Relaxed structures: amorphous Ni54Ti27Mo19

A learned potential made each cell by melting and quenching, and DFT then relaxed it at 0 K.

A cell of the glass, with its volume free (19 Mo, 54 Ni and 27 Ti atoms), relaxed in r2SCAN:
100
Lattice="10.9416 0 0 0 10.9416 0 0 0 10.9416" pbc="T T T"
Ni 6.491 2.499 0.04
Ti 10.709 6.374 0.048
Ni 1.273 8.829 0.101
Ni 3.593 9.542 0.211
Mo 3.954 2.707 0.338
Ti 5.107 0.504 0.455
Mo 1.106 2.478 0.482
Mo 4.495 7.269 0.53
Mo 9.702 9.201 0.602
Ni 7.556 10.607 0.632
Ni 2.088 6.884 1.01
Mo 0.562 10.778 1.493
Mo 9.332 1.386 1.579
Ni 1.503 4.818 1.642
Ti 7.892 3.883 1.729
Ni 9.128 6.226 1.817
Ni 3.021 0.387 1.917
Ti 5.689 9.38 2.043
Ni 5.619 3.723 2.12
Ni 6.922 1.551 2.205
Mo 6.593 6.524 2.154
Ni 0.177 7.967 2.233
Ni 8.1 8.534 2.152
Ti 10.492 3.881 2.294
Ti 3.82 5.328 2.348
Ti 2.575 8.919 2.419
Ni 2.573 2.81 2.471
Ni 4.752 1.645 2.88
Ni 7.899 10.607 3.12
Ni 0.477 1.777 3.335
Ni 2.049 6.622 3.406
Ni 4.413 7.564 3.374
Ni 10.858 5.849 3.57
Ti 10.118 10.343 3.657
Ti 8.785 2.27 4.037
Ni 4.202 3.671 4.039
Ni 8.402 4.92 3.956
Ti 9.045 7.326 4.022
Ni 6.565 8.493 4.091
Ni 4.191 10.098 4.063
Ni 1.537 10.447 4.092
Ni 6.539 3.078 4.256
Ti 3.008 1.358 4.441
Mo 5.914 5.638 4.446
Ti 6.238 0.486 4.535
Ti 1.861 4.041 4.498
Ni 0.248 8.343 4.66
Ni 10.485 3.761 4.789
Ni 2.654 8.327 4.948
Ni 3.51 5.863 5.196
Ni 8.34 9.285 5.34
Ni 8.714 0.573 5.538
Ti 0.366 1.568 5.772
Ti 1.1 6.432 5.818
Ti 4.953 8.292 5.815
Ni 9.71 5.557 6.065
Mo 7.402 6.787 6.088
Ni 10.67 10.159 6.131
Ni 4.64 0.537 6.283
Ti 4.529 3.28 6.316
Mo 7.352 4.246 6.409
Ti 2.613 10.268 6.501
Ni 9.429 2.859 6.784
Mo 6.916 1.901 6.924
Ni 2.46 2.068 6.858
Ni 5.179 5.73 6.927
Ni 0.663 4.088 6.954
Ti 9.537 7.982 6.984
Ni 1.101 8.501 7.074
Ni 3.196 7.394 7.165
Ti 6.887 10.222 7.257
Mo 2.813 4.983 7.804
Mo 9.284 0.514 7.857
Ni 4.684 9.436 7.885
Ni 0.983 0.235 8.048
Ni 0.303 6.438 8.159
Ni 6.899 8.056 8.158
Ti 9.461 4.95 8.45
Ti 4.565 1.059 8.623
Ni 7.079 5.631 8.619
Ti 0.189 2.439 8.67
Mo 5.239 3.828 8.756
Ti 4.915 7.005 8.949
Ni 2.604 9.453 8.921
Ni 2.677 2.77 9.115
Mo 7.941 2.859 9.054
Ti 10.881 9.152 9.148
Ni 9.113 7.294 9.303
Ni 6.962 0.636 9.418
Ti 2.171 7.176 9.418
Ni 8.294 9.593 9.38
Ni 0.832 4.552 9.712
Ni 5.787 9.457 10.031
Mo 9.822 0.716 10.231
Mo 2.04 0.507 10.377
Mo 3.172 4.928 10.471
Ni 9.753 3.419 10.724
Ni 8.278 5.338 10.665
Ti 7.274 7.692 10.802
Mo 5.814 5.036 10.898

A cell of the glass, with its volume free (19 Mo, 54 Ni and 27 Ti atoms), relaxed in r2SCAN:
100
Lattice="10.9359 0 0 0 10.9359 0 0 0 10.9359" pbc="T T T"
Ti 6.318 7.124 0.819
Ni 1.016 0.065 0.928
Ni 0.863 8.24 0.897
Ni 2.334 3.83 0.977
Ni 6.746 4.541 1.053
Ti 10.743 2.704 1.363
Ni 10.59 6.046 1.372
Ti 5.329 0.619 1.482
Ti 9.222 8.03 1.603
Ti 2.128 5.959 1.678
Ni 3.035 1.658 1.754
Ni 7.63 2.151 1.851
Ni 4.762 8.939 1.902
Ni 7.194 9.53 1.868
Mo 9.59 0.054 2.017
Ni 8.927 4.363 2.133
Ni 4.497 6.372 2.195
Ti 4.763 3.593 2.258
Ni 2.564 8.186 2.483
Ni 0.56 9.613 2.857
Ti 2.889 10.486 2.887
Ni 6.839 5.732 2.995
Ni 1.087 1.421 3.066
Mo 0.348 4.493 3.272
Ni 0.348 7.324 3.373
Ni 9.595 2.258 3.508
Ni 5.838 1.8 3.615
Ni 5.403 10.354 3.629
Mo 2.701 3.733 3.731
Ti 6.583 7.972 3.717
Ti 7.792 0.492 3.866
Mo 9.098 6.275 3.919
Ti 7.458 3.497 4.004
Ni 2.542 6.309 4.013
Ti 9.271 9.055 4.037
Ni 4.195 8.156 4.119
Ni 3.627 1.48 4.195
Mo 4.819 5.612 4.607
Ti 10.671 0.313 4.745
Ni 0.597 2.622 5.02
Ti 1.68 8.724 4.991
Ni 9.586 4.107 5.051
Ni 2.062 0.255 5.393
Ni 6.839 9.68 5.415
Mo 5.105 3.292 5.473
Ni 7.109 5.655 5.506
Ti 0.775 5.77 5.479
Ti 4.376 9.952 5.721
Ni 10.489 7.834 5.769
Ni 8.149 7.789 5.925
Ni 3.289 7.274 6.152
Ni 8.911 10.214 6.225
Mo 9.165 2.024 6.322
Mo 6.786 1.099 6.43
Ni 2.9 4.91 6.437
Ti 2.442 2.66 6.525
Mo 5.663 7.674 6.518
Ni 9.39 5.768 6.59
Ni 4.214 1.111 6.682
Ni 0.318 9.934 6.888
Mo 7.515 3.751 6.981
Ni 0.18 3.889 7.029
Ni 0.521 1.288 7.127
Ni 1.355 7.831 7.337
Ti 5.214 5.274 7.516
Ni 2.512 10.478 7.64
Mo 7.011 9.341 7.918
Ni 9.743 8.348 7.987
Ti 7.836 6.643 8.163
Mo 5.052 2.97 8.272
Ti 3.988 8.878 8.333
Ti 0.107 5.988 8.375
Ti 9.36 10.841 8.46
Mo 3.095 6.472 8.567
Ni 2.871 1.572 8.714
Ni 9.162 4.395 8.677
Ni 7.882 1.914 8.818
Ti 5.355 0.567 8.944
Ti 10.735 2.617 8.994
Mo 2.427 4.088 9.136
Ni 0.835 0.201 9.282
Ni 5.671 7.131 9.309
Ni 6.81 4.711 9.439
Ti 1.216 8.801 9.478
Ni 10.214 7.326 10.2
Mo 8.059 8.595 10.152
Ni 1.493 6.357 10.429
Ni 0.116 4.436 10.548
Mo 5.639 9.508 10.534
Ni 9.984 1.122 10.628
Ni 1.514 2.075 10.623
Ti 4.494 5.157 10.581
Ni 3.959 2.438 10.693
Ti 6.312 2.635 10.708
Ni 10.165 9.729 10.707
Mo 3.172 10.676 10.683
Ni 8.717 3.176 10.785
Mo 7.682 0.161 10.853
Ti 8.677 5.597 10.856
Mo 3.537 7.889 10.907

A cell of the glass, with its volume free (19 Mo, 54 Ni and 27 Ti atoms), relaxed in r2SCAN:
100
Lattice="10.9394 0 0 0 10.9394 0 0 0 10.9394" pbc="T T T"
Ti 4.09 3.7 0.027
Mo 6.368 7.635 0.188
Ti 1.827 9.883 0.16
Ni 0.102 5.877 0.274
Mo 6.833 4.718 0.372
Ti 4.931 10.183 0.399
Mo 7.846 10.416 0.525
Ni 0.656 3.578 0.651
Ni 2.595 5.609 0.66
Ni 3.874 1.394 0.993
Ni 3.548 8.058 1.013
Ti 7.67 2.254 1.24
Ti 10.366 1.34 1.256
Ti 9.055 8.163 1.639
Mo 5.104 5.925 1.732
Ni 10.68 9.907 1.659
Mo 9.448 4.439 1.843
Ti 1.103 7.465 1.877
Ni 5.987 0.593 2.104
Ni 5.364 3.168 2.078
Ni 2.758 3.405 2.057
Ni 1.82 0.886 2.255
Ni 7.547 6.55 2.341
Mo 6.166 8.86 2.35
Ni 0.909 5.053 2.501
Ni 3.863 10.31 2.499
Ni 1.744 9.522 2.915
Ni 3.118 5.942 2.953
Mo 8.35 10.784 2.96
Ni 0.629 2.779 3.145
Mo 7.358 4.301 3.204
Ti 4.056 1.664 3.447
Ni 9.773 6.328 3.443
Mo 9.233 2.406 3.534
Ti 3.675 8.149 3.541
Ni 10.472 8.588 3.715
Ni 6.657 1.991 3.882
Ti 0.074 0.062 4.011
Ni 5.818 6.707 4.116
Ni 1.241 6.618 4.312
Ni 5.994 10.398 4.303
Ni 2.508 4.26 4.402
Ti 7.937 8.382 4.397
Ti 5.066 4.33 4.537
Ti 10.837 4.608 4.874
Ti 1.806 2.001 5.128
Mo 3.179 10.536 5.132
Mo 7.949 5.808 5.25
Mo 8.451 0.645 5.308
Ni 3.509 6.498 5.353
Mo 1.421 8.772 5.487
Ni 8.094 3.222 5.609
Ni 10.427 2.267 5.77
Ni 10.275 7.019 5.826
Ti 5.585 1.188 5.857
Ti 5.22 8.548 5.866
Ni 9.72 9.518 5.874
Ni 3.853 2.865 6.107
Ni 0.697 0.071 6.489
Ni 5.874 6.299 6.569
Ni 1.79 4.136 6.659
Ni 7.228 9.934 6.695
Ni 6.145 3.706 6.864
Mo 8.188 7.651 7.027
Mo 1.49 6.661 7.127
Ti 3.941 4.986 7.242
Ni 2.86 1.006 7.284
Ni 10.562 4.553 7.354
Ni 7.259 1.401 7.548
Ni 8.263 4.819 7.451
Ni 4.779 10.386 7.451
Ni 3.816 7.407 7.628
Ni 9.207 2.622 7.83
Ti 2.554 9.541 7.842
Ti 0.76 2.299 7.864
Ti 9.55 0.16 7.966
Mo 10.866 8.677 7.964
Ni 6.075 8.224 8.317
Ti 5.031 2.04 8.413
Ni 2.973 3.099 8.639
Mo 10.091 6.45 8.808
Ni 1.123 0.114 8.978
Ti 7.051 6.016 8.968
Ni 5.221 4.363 9.081
Ti 6.49 10.54 9.114
Ni 7.23 3.245 9.182
Ti 1.441 4.762 9.396
Ni 3.629 0.39 9.558
Ti 8.471 8.616 9.564
Ni 4.137 8.905 9.595
Mo 1.919 7.354 9.751
Ni 8.333 1.321 9.889
Ni 10.593 1.955 9.871
Mo 4.346 6.49 9.912
Ti 9.397 4.037 9.962
Ni 10.133 10.477 10.274
Ni 5.893 1.6 10.682
Ti 1.953 1.838 10.653
Ni 10.672 8.22 10.706
Ni 8.711 6.39 10.933

A cell of the glass, with its volume free (19 Mo, 54 Ni and 27 Ti atoms), relaxed in r2SCAN:
100
Lattice="10.9362 0 0 0 10.9362 0 0 0 10.9362" pbc="T T T"
Ti 5.556 3.76 0.009
Ti 9.287 0.461 0.494
Ni 3.557 4.674 0.841
Ti 8.735 6.454 0.783
Ni 8.592 9.036 0.77
Ni 0.533 10.219 0.773
Ni 2.504 0.722 0.851
Mo 6.227 8.301 0.891
Ti 1.679 3.143 1.231
Ni 0.34 5.304 1.212
Ni 7.417 4.535 1.355
Mo 6.836 1.825 1.516
Mo 9.573 3.21 1.475
Ni 4.103 2.43 1.601
Ni 2.314 6.639 1.675
Mo 10.764 7.785 1.695
Mo 5.287 6.257 1.952
Ni 3.888 8.403 1.984
Mo 4.617 10.833 2.083
Ti 0.422 1.029 2.644
Ti 1.755 9.188 2.671
Ni 9.894 9.898 2.713
Ti 7.345 10.289 2.674
Ni 8.886 1.183 2.853
Ti 5.443 3.864 2.934
Ni 8.453 7.81 2.943
Ti 2.902 4.808 3.204
Mo 9.606 5.189 3.164
Ni 2.593 1.755 3.263
Ni 0.836 3.77 3.35
Ni 7.721 3.266 3.458
Ti 5.817 8.167 3.749
Mo 7.174 5.806 3.787
Mo 5.465 1.546 3.851
Mo 0.701 6.615 3.853
Ni 3.233 7.211 3.936
Ni 9.917 2.755 4.25
Ni 3.692 9.546 4.267
Ni 4.825 5.578 4.691
Ni 10.837 8.806 4.742
Ni 1.494 10.634 4.655
Ni 10.122 0.334 4.758
Ni 3.734 3.238 5.003
Ti 8.533 9.298 5
Ti 7.885 1.399 5.148
Mo 5.955 10.34 5.078
Ni 3.479 0.856 5.239
Ni 9.036 6.866 5.26
Ti 1.233 2.188 5.473
Ni 6.206 3.616 5.476
Ni 10.881 4.579 5.575
Mo 2.373 5.593 5.707
Ti 8.501 4.276 5.786
Ni 2.063 8.421 5.897
Ni 6.662 6.065 6.246
Ti 4.429 7.664 6.191
Ni 9.878 2.027 6.531
Ti 0.122 6.94 6.63
Ni 7.034 8.259 6.639
Ni 3.979 10.009 6.614
Ti 5.321 1.496 6.694
Ti 4.315 4.594 6.944
Ti 10.564 10.607 7.028
Ni 7.887 10.715 7.036
Ni 1.965 0.09 7.099
Ni 2.967 2.352 7.284
Ni 7.57 2.471 7.403
Ni 9.337 8.507 7.407
Ni 8.879 6.061 7.576
Ti 1.221 4.26 7.813
Ni 9.571 3.791 8.021
Mo 2.462 6.64 8.112
Ni 0.956 8.784 8.077
Ti 6.766 4.725 8.236
Ti 5.779 9.569 8.173
Ni 0.682 1.939 8.292
Ni 5.32 6.982 8.368
Ni 3.369 8.864 8.56
Ni 3.978 0.431 8.671
Ni 5.221 2.788 8.694
Ni 6.583 0.843 8.815
Ni 9.396 1.268 8.865
Ti 7.736 7.553 9.158
Ni 4.176 4.938 9.277
Ni 8.302 10.035 9.285
Mo 10.652 6.434 9.462
Ti 1.595 10.822 9.497
Ti 2.921 2.713 9.723
Ni 8.46 4.959 9.883
Mo 10.308 8.86 9.946
Ti 7.885 2.587 10.083
Mo 10.756 3.813 10.132
Ni 1.92 5.217 10.227
Ni 6.344 6.041 10.477
Mo 1.701 8.013 10.525
Mo 3.988 7.028 10.582
Ni 4.855 1.304 10.657
Ni 0.378 1.574 10.779
Mo 3.971 9.709 10.775
Ti 6.566 10.61 10.872

A cell of the glass, with its volume free (19 Mo, 54 Ni and 27 Ti atoms), relaxed in r2SCAN:
100
Lattice="10.9518 0 0 0 10.9518 0 0 0 10.9518" pbc="T T T"
Ni 3.109 6.466 0.126
Mo 1.468 0.603 0.584
Ni 7.562 4.634 0.593
Ti 5.556 3.037 0.687
Mo 4.366 0.196 0.757
Ti 9.797 5.884 0.848
Ni 7.251 7.205 1.016
Ni 6.942 1.12 1.205
Mo 8.826 2.676 1.191
Mo 0.225 3.108 1.319
Mo 2.643 8.785 1.266
Ti 7.123 9.695 1.321
Ni 9.461 8.381 1.519
Ti 2.911 2.532 1.611
Ni 3.699 4.731 1.6
Mo 9.836 0.387 1.756
Ti 1.425 5.834 2.218
Ni 6.068 5.232 2.252
Ti 4.284 6.928 2.495
Ni 4.998 9.348 2.485
Ti 0.581 9.356 2.638
Mo 3.079 10.817 2.907
Ni 0.965 1.192 2.982
Ni 7.262 3.121 2.967
Ti 8.138 6.095 3.106
Ni 10.061 4.753 3.216
Ti 5.562 1.174 3.278
Ni 4.941 3.538 3.266
Ni 10.556 7.12 3.267
Ni 6.451 7.748 3.321
Ni 7.999 0.601 3.501
Ni 1.157 3.552 3.599
Ti 8.663 8.971 3.726
Ni 2.214 7.678 3.805
Mo 9.769 2.373 3.875
Ni 3.096 4.891 3.882
Ni 3.127 2.215 4.137
Ni 10.327 10.722 4.325
Ni 6.457 9.913 4.389
Ni 5.484 5.648 4.519
Ni 0.982 5.805 4.83
Ti 4.28 8.731 4.854
Ni 1.857 9.991 4.885
Ti 7.662 3.98 5.149
Ni 4.262 0.259 5.263
Ni 9.487 6.242 5.285
Ti 1.202 1.359 5.352
Ti 10.894 8.371 5.429
Ni 6.765 1.111 5.58
Ti 4.861 2.999 5.727
Mo 7.088 7.241 5.726
Ni 2.057 3.835 5.812
Mo 10.465 3.923 5.778
Ti 3.41 6.017 5.944
Ni 8.551 9.939 5.947
Mo 9.307 1.31 6.081
Ni 2.177 8.009 6.314
Ni 0.152 10.5 6.652
Ti 6.245 9.824 6.825
Ni 3.037 1.808 6.91
Mo 5.881 5.317 7.011
Ni 4.599 7.855 7.07
Ni 6.873 2.927 7.25
Ti 0.538 6.167 7.205
Ti 2.922 10.224 7.214
Mo 8.902 7.873 7.417
Ni 5.204 0.965 7.477
Ni 0.562 2.147 7.492
Mo 8.505 5.28 7.572
Ni 9.125 2.881 7.888
Ni 7.736 0.806 8.008
Ti 2.536 3.928 8.047
Ni 4.785 3.151 8.363
Ni 0.063 4.203 8.392
Mo 0.549 8.626 8.386
Ni 9.565 10.318 8.459
Ni 4.115 5.711 8.667
Ti 6.354 7.405 8.66
Ni 1.093 0.297 8.807
Ni 4.745 9.779 8.77
Mo 2.938 7.76 8.929
Ni 7.217 9.626 9.105
Ni 6.403 4.458 9.319
Ni 10.265 6.373 9.278
Ti 3.383 1.392 9.445
Ti 10.155 1.673 9.75
Ti 6.079 0.708 9.792
Ni 8.003 6.13 9.846
Ni 7.637 2.543 9.9
Ni 1.415 2.659 9.942
Ni 2.626 9.903 9.948
Ni 9.548 4.148 10.162
Ti 8.842 8.333 10.183
Ni 3.642 4.004 10.313
Ti 1.258 5.035 10.433
Ni 8.446 0.178 10.512
Mo 10.831 9.957 10.726
Ti 5.437 5.916 10.913
Mo 0.788 7.623 10.866
Mo 4.922 8.579 10.885

A cell of the glass, with its volume free (19 Mo, 54 Ni and 27 Ti atoms), relaxed in r2SCAN:
100
Lattice="10.9299 0 0 0 10.9299 0 0 0 10.9299" pbc="T T T"
Ti 5.681 7.581 0.068
Ni 7.112 1.733 0.385
Ni 3.116 4.612 0.401
Mo 3.191 0.207 0.528
Mo 0.774 9.285 0.523
Ni 4.824 3.051 0.679
Ti 2.576 7.066 0.727
Ti 6.874 10.003 1.114
Mo 9.109 0.085 1.203
Mo 0.541 0.887 1.176
Ti 8.957 2.992 1.161
Ni 0.647 3.378 1.384
Mo 8.916 8.38 1.424
Ni 4.994 5.624 1.533
Mo 7.921 5.874 1.583
Ti 5.369 1.169 1.942
Mo 4.214 9.175 1.927
Ni 6.723 3.647 1.966
Ni 1.875 5.371 2.296
Ni 0.336 7.541 2.291
Ti 2.722 2.781 2.378
Ni 6.482 7.93 2.416
Ni 1.991 9.961 2.533
Mo 10.277 5.116 2.591
Ni 7.582 1.373 2.836
Ni 10.547 9.885 2.939
Ni 2.539 7.552 3.135
Mo 10.204 1.913 3.191
Ni 4.904 3.278 3.333
Ni 3.705 0.675 3.479
Mo 6.253 5.634 3.633
Ni 5.719 10.119 3.643
Mo 9.056 7.028 3.696
Ti 8.267 10.002 3.803
Mo 8.313 3.801 3.924
Ni 4.675 7.628 3.899
Ni 1.004 3.759 3.984
Ti 1.358 0.651 4.147
Mo 3.462 5.247 4.252
Ni 0.908 6.264 4.372
Ni 3.086 9.457 4.532
Ni 6.906 8.097 4.741
Ti 0.775 8.678 4.745
Ti 6.04 1.673 4.911
Ni 8.431 1.335 5.159
Mo 3.167 2.892 5.207
Ni 10.243 10.741 5.296
Ni 5.779 4.005 5.524
Ti 10.863 2.48 5.639
Ni 2.901 7.176 5.829
Ni 9.208 8.396 5.755
Ni 6.724 10.412 5.789
Mo 9.932 5.379 5.887
Ni 5.266 6.506 5.95
Ni 4.818 8.933 5.944
Ti 3.81 0.298 6.023
Ti 7.576 5.921 5.952
Ti 1.459 4.902 6.368
Mo 8.319 3.339 6.573
Ni 1.347 0.535 6.662
Ni 0.526 7.309 6.714
Ni 6.861 8.131 7.038
Ti 4.088 4.809 7.138
Ni 4.746 2.244 7.18
Ni 7.044 1.3 7.35
Mo 2.385 9.254 7.281
Ni 10.728 9.676 7.341
Ni 8.32 9.954 7.487
Ti 9.567 0.999 7.659
Ti 2.269 2.446 7.744
Ni 10.552 3.54 7.704
Ni 6.393 3.854 7.949
Ti 9.21 7.447 7.949
Ni 4.506 7.721 7.954
Ti 5.547 10.123 7.999
Ni 8.543 5.065 8.383
Ti 6.36 6.28 8.487
Ti 2.294 6.793 8.453
Ni 0.004 5.711 8.588
Ni 3.519 0.443 8.717
Ni 2.094 4.501 8.967
Ni 0.589 8.303 9.044
Ni 8.219 2.721 9.206
Ti 1.014 0.051 9.306
Ni 4.349 3.85 9.339
Ni 7.031 8.796 9.402
Ni 7.533 0.24 9.537
Ti 5.547 1.799 9.468
Ti 9.33 9.498 9.8
Ti 0.09 3.015 9.895
Ni 4.2 6.154 9.87
Mo 3.1 9.034 9.867
Ni 9.707 1.107 10.097
Ni 8.021 6.805 10.172
Ni 5.284 10.339 10.404
Mo 2.548 2.326 10.507
Ti 6.702 4.41 10.52
Ni 9.384 4.735 10.554
Ti 10.399 6.935 10.787
Ni 0.902 5.204 10.923
